Relaxed structures: Pm-3n V3Sn(100) on P63/mmc Mg(0001)

5 cells of V3Sn(100) on 15 of Mg(0001), with [02-1] along [7-5-20]; the film is strained by +4.8% and +0.8% in the plane and −2.1% along its normal. The learned potential PET-MAD placed the film on the substrate, for up to three pairs of terminations. DFT then relaxed up to 6 Å on each side of the interface, with the rest of the substrate held and the rest of the film rigid, and the same atoms of each slab alone.

The interface (75 Mg, 25 Sn and 75 V atoms), relaxed in r2SCAN+rVV10:
175
Lattice="-3.1418 10.8834 0 -10.9962 -2.7208 0 0 0 38.4" pbc="T T F"
Mg -9.425 -1.814 7.682
Mg -10.996 0.907 7.682
Mg -7.854 0.907 7.682
Mg -4.712 0.907 7.682
Mg -1.571 0.907 7.682
Mg -12.567 3.628 7.682
Mg -9.425 3.628 7.682
Mg -6.283 3.628 7.682
Mg -3.142 3.628 7.682
Mg -10.996 6.349 7.682
Mg -7.854 6.349 7.682
Mg -4.713 6.349 7.682
Mg -9.425 9.07 7.682
Mg -6.283 9.07 7.682
Mg -3.142 9.07 7.682
Mg -10.995 -0.908 10.299
Mg -7.853 -0.908 10.299
Mg -4.711 -0.908 10.299
Mg -9.424 1.813 10.299
Mg -6.282 1.813 10.299
Mg -3.14 1.813 10.299
Mg -10.995 4.534 10.299
Mg -7.853 4.534 10.299
Mg -4.711 4.534 10.299
Mg -1.57 4.534 10.299
Mg -12.566 7.255 10.299
Mg -9.424 7.255 10.299
Mg -6.282 7.255 10.299
Mg -3.14 7.255 10.299
Mg -4.711 9.975 10.299
Mg -9.425 -1.814 12.896
Mg -10.996 0.907 12.896
Mg -7.854 0.907 12.896
Mg -4.713 0.907 12.896
Mg -1.571 0.907 12.896
Mg -12.567 3.628 12.896
Mg -9.425 3.628 12.896
Mg -6.283 3.628 12.896
Mg -3.142 3.628 12.896
Mg -10.996 6.349 12.896
Mg -7.854 6.349 12.896
Mg -4.713 6.349 12.896
Mg -9.425 9.07 12.896
Mg -6.283 9.069 12.896
Mg -3.142 9.069 12.896
Mg -10.953 -0.863 15.366
Mg -6.226 1.815 15.376
Mg -3.169 1.81 15.386
Mg -1.572 4.52 15.442
Mg -4.709 9.9 15.427
Mg -7.876 -0.934 15.454
Mg -4.693 -0.88 15.523
Mg -9.435 1.847 15.463
Mg -7.88 4.497 15.493
Mg -4.726 4.561 15.516
Mg -3.172 7.233 15.477
Mg -9.429 7.263 15.453
Mg -6.308 7.258 15.538
Mg -11.02 4.535 15.622
Mg -12.595 7.274 15.557
Mg -1.52 0.957 17.633
Mg -7.694 1.014 17.764
Mg -3.039 3.524 17.937
Mg -7.878 6.17 18.04
Mg -9.478 9.222 18.018
Mg -11.024 0.981 18.114
Mg -6.32 3.512 18.056
Mg -1.877 6.144 18.081
Mg -10.813 6.501 18.097
Mg -4.864 6.309 18.188
Mg -3.156 8.917 18.17
Mg -9.576 -1.776 18.265
Mg -4.538 0.956 18.296
Mg -9.449 3.598 18.271
Mg -6.268 9.127 18.277
V -8.982 0.41 19.978
V -4.591 4.094 20.044
V -11.614 4.808 20.017
V -1.368 -0.067 20.052
V -8.184 7.924 20.102
Sn -2.995 2.041 20.763
Sn -6.429 5.931 20.799
V -3.607 6.537 20.829
Sn -6.816 -1.022 20.852
V -11.23 -0.087 20.913
V -5.786 1.593 20.885
Sn -10.272 2.602 20.903
V -7.498 3.312 20.899
V -2.034 4.673 20.862
V -9.207 5.276 20.897
V -4.086 -0.533 20.984
Sn -13.567 6.44 20.971
V -10.882 7.176 20.979
V -5.307 8.525 21.05
V -9.468 -1.84 21.159
V -1.3 0.143 22.064
V -8.555 0.76 22.111
V -4.723 4.006 22.087
V -11.878 4.543 22.122
V -8.175 7.86 22.055
V -5.766 -0.299 23.322
V -4.023 1.294 23.287
Sn -6.638 2.383 23.343
V -2.063 2.968 23.283
V -9.243 3.499 23.33
V -7.433 5.085 23.295
Sn -2.833 5.673 23.321
V -5.452 6.75 23.315
V -3.731 8.366 23.347
V -10.954 8.93 23.312
Sn -10.453 -0.871 23.407
V -11.233 1.804 23.358
Sn -10.032 6.201 23.361
V -12.627 7.303 23.39
Sn -6.322 9.466 23.385
V -1.297 0.178 24.607
V -8.528 0.741 24.598
V -4.718 4.022 24.566
V -11.927 4.576 24.597
V -8.172 7.829 24.598
V -9.492 -1.845 25.74
Sn -6.779 -1.157 25.741
V -4.072 -0.466 25.741
V -11.298 0.078 25.741
V -5.722 1.42 25.74
Sn -3.009 2.108 25.741
Sn -10.235 2.652 25.741
V -7.527 3.343 25.741
V -1.952 4.684 25.74
V -9.178 5.229 25.74
Sn -6.465 5.917 25.741
V -3.757 6.608 25.741
V -10.983 7.152 25.741
V -5.408 8.494 25.74
Sn -2.695 9.182 25.741
V -1.278 0.206 26.916
V -8.504 0.75 26.916
V -4.734 4.015 26.916
V -11.96 4.559 26.916
V -8.19 7.824 26.916
Sn -10.393 -0.877 28.061
Sn -6.622 2.388 28.061
Sn -2.852 5.652 28.061
Sn -10.078 6.197 28.061
Sn -6.308 9.462 28.061
V -5.785 -0.318 28.22
V -4.007 1.285 28.223
V -11.233 1.829 28.223
V -2.015 2.947 28.22
V -9.241 3.491 28.22
V -7.463 5.094 28.223
V -5.471 6.756 28.22
V -12.697 7.301 28.22
V -3.693 8.359 28.223
V -10.919 8.903 28.223
V -1.277 0.208 29.449
V -8.503 0.752 29.449
V -4.733 4.017 29.449
V -11.959 4.561 29.449
V -8.189 7.826 29.449
V -9.476 -1.838 30.34
V -4.077 -0.474 30.349
V -11.303 0.07 30.349
V -5.705 1.427 30.34
V -7.533 3.335 30.349
V -1.935 4.692 30.34
V -9.161 5.237 30.34
V -3.763 6.6 30.349
V -10.989 7.144 30.349
V -5.391 8.502 30.34
Sn -6.775 -1.154 30.778
Sn -3.005 2.111 30.778
Sn -10.231 2.655 30.778
Sn -6.461 5.92 30.778
Sn -2.69 9.185 30.778

The strained slab of Pm-3n V3Sn(100) alone (25 Sn and 75 V atoms), relaxed in r2SCAN+rVV10:
100
Lattice="-3.1418 10.8834 0 -10.9962 -2.7208 0 0 0 24" pbc="T T F"
V -12.827 3.911 6.447
V -2.053 -0.434 6.475
V -4.018 4.615 6.472
V -7.387 8.389 6.454
V -8.562 0.658 6.768
Sn -6.702 -1.333 7.244
Sn -10.379 2.715 7.242
Sn -3.061 2.08 7.293
Sn -6.484 5.823 7.309
Sn -2.736 9.212 7.298
V -11.252 0.044 7.747
V -9.437 -1.801 7.759
V -4.085 -0.47 7.803
V -5.852 1.321 7.763
V -7.67 3.247 7.775
V -1.99 4.617 7.8
V -9.192 5.18 7.772
V -3.758 6.587 7.799
V -11.049 7.098 7.779
V -5.454 8.468 7.798
V -1.354 0.186 8.614
V -4.704 4.005 8.628
V -12.004 4.578 8.606
V -8.179 7.742 8.62
V -8.53 0.717 8.707
V -9.229 3.496 9.85
V -5.803 -0.297 9.877
V -4.008 1.257 9.942
V -11.251 1.765 9.912
V -2.037 2.927 9.91
V -7.471 5.092 9.941
V -5.502 6.715 9.932
V -12.691 7.26 9.901
V -3.68 8.351 9.947
V -10.961 8.853 9.898
Sn -10.444 -0.945 10.076
Sn -6.602 2.408 10.071
Sn -2.847 5.643 10.096
Sn -10.088 6.172 10.067
Sn -6.34 9.424 10.099
V -1.326 0.163 11.249
V -4.72 4.02 11.244
V -11.99 4.561 11.246
V -8.186 7.782 11.246
V -8.515 0.729 11.256
V -9.483 -1.845 12.403
Sn -6.77 -1.157 12.404
V -4.063 -0.466 12.404
V -11.289 0.078 12.404
V -5.713 1.42 12.403
Sn -3 2.108 12.404
Sn -10.226 2.652 12.404
V -7.519 3.343 12.404
V -1.943 4.685 12.403
V -9.169 5.229 12.403
Sn -6.456 5.917 12.404
V -3.749 6.608 12.404
V -10.975 7.152 12.404
V -5.399 8.494 12.403
Sn -2.686 9.182 12.404
V -1.269 0.206 13.578
V -8.495 0.75 13.578
V -4.725 4.015 13.578
V -11.951 4.559 13.578
V -8.181 7.824 13.578
Sn -10.384 -0.877 14.724
Sn -6.614 2.388 14.724
Sn -2.844 5.653 14.724
Sn -10.07 6.197 14.724
Sn -6.3 9.462 14.724
V -5.777 -0.318 14.883
V -3.998 1.285 14.886
V -11.224 1.829 14.886
V -2.006 2.947 14.883
V -9.232 3.492 14.883
V -7.454 5.094 14.886
V -5.462 6.756 14.883
V -12.688 7.301 14.883
V -3.684 8.359 14.886
V -10.91 8.904 14.886
V -1.268 0.208 16.112
V -8.494 0.752 16.112
V -4.724 4.017 16.112
V -11.95 4.561 16.112
V -8.18 7.826 16.112
V -9.467 -1.838 17.003
V -4.068 -0.474 17.011
V -11.294 0.07 17.011
V -5.697 1.428 17.003
V -7.524 3.335 17.011
V -1.927 4.693 17.003
V -9.153 5.237 17.003
V -3.754 6.6 17.011
V -10.98 7.144 17.011
V -5.383 8.502 17.003
Sn -6.766 -1.154 17.44
Sn -2.996 2.111 17.44
Sn -10.222 2.655 17.44
Sn -6.452 5.92 17.44
Sn -2.682 9.185 17.44

The interface (75 Mg, 25 Sn and 75 V atoms), relaxed in r2SCAN+rVV10:
175
Lattice="-3.1418 10.8834 0 -10.9962 -2.7208 0 0 0 38.4" pbc="T T F"
Mg -9.425 -1.814 7.537
Mg -10.996 0.907 7.537
Mg -7.854 0.907 7.537
Mg -4.712 0.907 7.537
Mg -1.571 0.907 7.537
Mg -12.567 3.628 7.537
Mg -9.425 3.628 7.537
Mg -6.283 3.628 7.537
Mg -3.142 3.628 7.537
Mg -10.996 6.349 7.537
Mg -7.854 6.349 7.537
Mg -4.713 6.349 7.537
Mg -9.425 9.07 7.537
Mg -6.283 9.07 7.537
Mg -3.142 9.07 7.537
Mg -10.995 -0.908 10.153
Mg -7.853 -0.908 10.153
Mg -4.711 -0.908 10.153
Mg -9.424 1.813 10.153
Mg -6.282 1.813 10.153
Mg -3.14 1.813 10.153
Mg -10.995 4.534 10.153
Mg -7.853 4.534 10.153
Mg -4.711 4.534 10.153
Mg -1.57 4.534 10.153
Mg -12.566 7.255 10.153
Mg -9.424 7.255 10.153
Mg -6.282 7.255 10.153
Mg -3.14 7.255 10.153
Mg -4.711 9.975 10.153
Mg -9.425 -1.814 12.751
Mg -10.996 0.907 12.751
Mg -7.854 0.907 12.751
Mg -4.713 0.907 12.751
Mg -1.571 0.907 12.751
Mg -12.567 3.628 12.751
Mg -9.425 3.628 12.751
Mg -6.283 3.628 12.751
Mg -3.142 3.628 12.751
Mg -10.996 6.349 12.751
Mg -7.854 6.349 12.751
Mg -4.713 6.349 12.751
Mg -9.425 9.07 12.751
Mg -6.283 9.069 12.751
Mg -3.142 9.069 12.751
Mg -7.814 4.461 15.219
Mg -4.679 4.541 15.235
Mg -3.146 7.285 15.167
Mg -11 -0.952 15.343
Mg -4.737 -0.953 15.332
Mg -9.397 1.825 15.293
Mg -3.177 1.847 15.338
Mg -9.425 7.224 15.317
Mg -6.273 7.3 15.312
Mg -7.935 -0.883 15.378
Mg -6.286 1.748 15.399
Mg -10.925 4.536 15.354
Mg -1.584 4.521 15.407
Mg -12.549 7.245 15.423
Mg -4.787 10.005 15.354
Mg -7.694 6.07 17.646
Mg -6.053 3.695 17.74
Mg -12.664 3.88 17.665
Mg -4.669 6.314 17.678
Mg -10.731 0.906 17.79
Mg -3.34 8.911 17.752
Mg -9.658 8.98 17.808
Mg -4.64 0.767 17.895
Mg -1.621 0.999 17.885
Mg -9.426 3.649 18.042
Mg -10.911 6.244 18.093
Mg -7.569 1.3 18.346
Mg -9.727 -2.285 18.468
Mg -6.542 8.737 18.518
Mg -2.83 3.949 18.568
Sn -8.557 -0.498 20.295
Sn -4.926 2.738 20.25
Sn -12.006 3.187 20.268
V -7.512 3.914 20.313
V -5.686 5.482 20.279
V -12.826 5.968 20.339
Sn -8.277 6.663 20.274
V -3.598 7.08 20.283
Sn -4.416 9.858 20.263
V -11.299 0.432 20.426
V -9.006 9.413 20.432
V -3.877 0.07 20.498
V -2.304 1.706 20.485
V -9.45 2.09 20.456
V -10.807 7.794 20.471
V -10.307 5.112 21.378
V -10.579 -1.956 21.516
V -6.887 1.304 21.542
V -3.096 4.481 21.515
V -6.499 8.416 21.523
V -2.083 7.132 22.527
V -2.386 0.049 22.594
V -9.629 0.643 22.589
V -5.875 3.89 22.562
V -9.307 7.72 22.579
Sn -8.577 3.245 22.718
Sn -4.782 6.449 22.679
Sn -12.012 6.983 22.726
V -7.794 -1.319 22.806
Sn -5.106 -0.581 22.79
V -4.041 1.998 22.773
V -11.251 2.486 22.791
Sn -1.323 2.627 22.793
V -7.476 5.793 22.76
V -3.704 9.003 22.782
V -10.574 -2 23.889
V -6.86 1.32 23.878
V -3.068 4.547 23.866
V -10.288 5.103 23.86
V -6.492 8.355 23.869
V -6.212 -1.339 25.108
Sn -8.818 -0.227 25.108
V -4.197 0.343 25.109
V -11.423 0.887 25.109
V -2.442 1.926 25.108
V -9.668 2.47 25.108
Sn -5.048 3.038 25.108
Sn -12.274 3.582 25.108
V -7.653 4.152 25.109
V -5.898 5.735 25.108
V -13.124 6.279 25.108
Sn -8.504 6.847 25.108
V -3.883 7.417 25.109
V -11.109 7.961 25.109
Sn -4.734 10.112 25.108
V -10.657 -1.912 26.332
V -6.886 1.353 26.332
V -3.116 4.618 26.332
V -10.342 5.162 26.332
V -6.572 8.427 26.332
Sn -5.164 -0.549 27.436
Sn -1.394 2.716 27.436
Sn -8.62 3.261 27.436
Sn -4.85 6.526 27.436
Sn -12.076 7.07 27.436
V -7.872 -1.243 27.505
V -4.102 2.022 27.505
V -11.328 2.566 27.505
V -7.558 5.831 27.505
V -3.788 9.096 27.505
V -2.441 0.13 27.595
V -9.667 0.674 27.595
V -5.897 3.939 27.595
V -2.127 7.204 27.595
V -9.353 7.748 27.595
V -10.683 -1.898 28.799
V -6.913 1.367 28.799
V -3.143 4.632 28.799
V -10.369 5.176 28.799
V -6.599 8.441 28.799
V -6.011 -1.429 29.796
V -4.151 0.128 29.798
V -11.377 0.672 29.798
V -2.241 1.836 29.796
V -9.467 2.38 29.796
V -7.607 3.937 29.798
V -5.697 5.645 29.796
V -12.923 6.19 29.796
V -3.836 7.202 29.798
V -11.062 7.746 29.798
Sn -8.682 -0.395 30.066
Sn -4.912 2.87 30.066
Sn -12.138 3.414 30.066
Sn -8.368 6.679 30.066
Sn -4.598 9.944 30.066
V -10.979 -1.55 30.911
V -7.208 1.715 30.911
V -3.438 4.98 30.911
V -10.664 5.525 30.911
V -6.894 8.79 30.911

The strained slab of Pm-3n V3Sn(100) alone (25 Sn and 75 V atoms), relaxed in r2SCAN+rVV10:
100
Lattice="-3.1418 10.8834 0 -10.9962 -2.7208 0 0 0 24" pbc="T T F"
Sn -8.716 -0.364 6.55
Sn -12.167 3.441 6.548
Sn -4.621 9.974 6.549
Sn -4.935 2.889 6.555
Sn -8.399 6.712 6.559
V -3.917 0.322 7.019
V -11.152 0.872 7.021
V -2.488 1.662 7.018
V -9.725 2.21 7.015
V -7.375 4.137 7.014
V -5.959 5.464 7.014
V -13.182 6.012 7.019
V -3.611 7.401 7.015
V -10.841 7.95 7.02
V -9.418 9.284 7.015
V -10.606 -1.983 7.972
V -6.837 1.272 7.968
V -3.068 4.544 7.974
V -10.29 5.083 7.974
V -6.518 8.359 7.966
V -2.378 0 9.135
V -9.605 0.543 9.138
V -5.823 3.804 9.136
V -2.062 7.073 9.137
V -9.289 7.62 9.144
V -7.846 -1.242 9.161
V -4.073 2.016 9.169
V -11.302 2.569 9.165
V -7.541 5.833 9.168
V -3.763 9.097 9.165
Sn -5.107 -0.629 9.253
Sn -1.338 2.64 9.259
Sn -8.558 3.179 9.254
Sn -4.797 6.448 9.252
Sn -12.019 6.99 9.257
V -10.599 -1.991 10.342
V -6.827 1.271 10.343
V -3.061 4.541 10.341
V -10.284 5.081 10.339
V -6.517 8.349 10.342
V -6.15 -1.429 11.62
Sn -8.756 -0.317 11.62
V -4.135 0.253 11.621
V -11.361 0.798 11.621
V -2.38 1.836 11.62
V -9.606 2.38 11.62
Sn -4.986 2.948 11.62
Sn -12.212 3.492 11.62
V -7.591 4.063 11.621
V -5.835 5.645 11.62
V -13.062 6.19 11.62
Sn -8.442 6.757 11.62
V -3.821 7.328 11.621
V -11.047 7.872 11.621
Sn -4.671 10.022 11.62
V -10.594 -2.002 12.844
V -6.824 1.263 12.844
V -3.054 4.528 12.844
V -10.28 5.073 12.844
V -6.51 8.338 12.844
Sn -5.102 -0.638 13.948
Sn -1.332 2.627 13.948
Sn -8.558 3.171 13.948
Sn -4.788 6.436 13.948
Sn -12.014 6.98 13.948
V -7.81 -1.333 14.017
V -4.04 1.932 14.017
V -11.266 2.477 14.017
V -7.496 5.742 14.017
V -3.726 9.007 14.017
V -2.379 0.04 14.107
V -9.605 0.585 14.107
V -5.835 3.85 14.107
V -2.065 7.115 14.107
V -9.291 7.659 14.107
V -10.621 -1.988 15.311
V -6.85 1.277 15.311
V -3.08 4.542 15.311
V -10.306 5.087 15.311
V -6.536 8.351 15.311
V -4.088 0.038 16.31
V -11.314 0.582 16.31
V -2.179 1.747 16.308
V -9.405 2.291 16.308
V -7.544 3.847 16.31
V -5.634 5.556 16.308
V -12.861 6.1 16.308
V -3.774 7.112 16.31
V -11 7.657 16.31
V -9.091 9.365 16.308
Sn -8.62 -0.485 16.578
Sn -4.85 2.78 16.578
Sn -12.076 3.324 16.578
Sn -8.306 6.589 16.578
Sn -4.535 9.854 16.578
V -10.916 -1.639 17.423
V -7.146 1.626 17.423
V -3.376 4.891 17.423
V -10.602 5.435 17.423
V -6.832 8.7 17.423
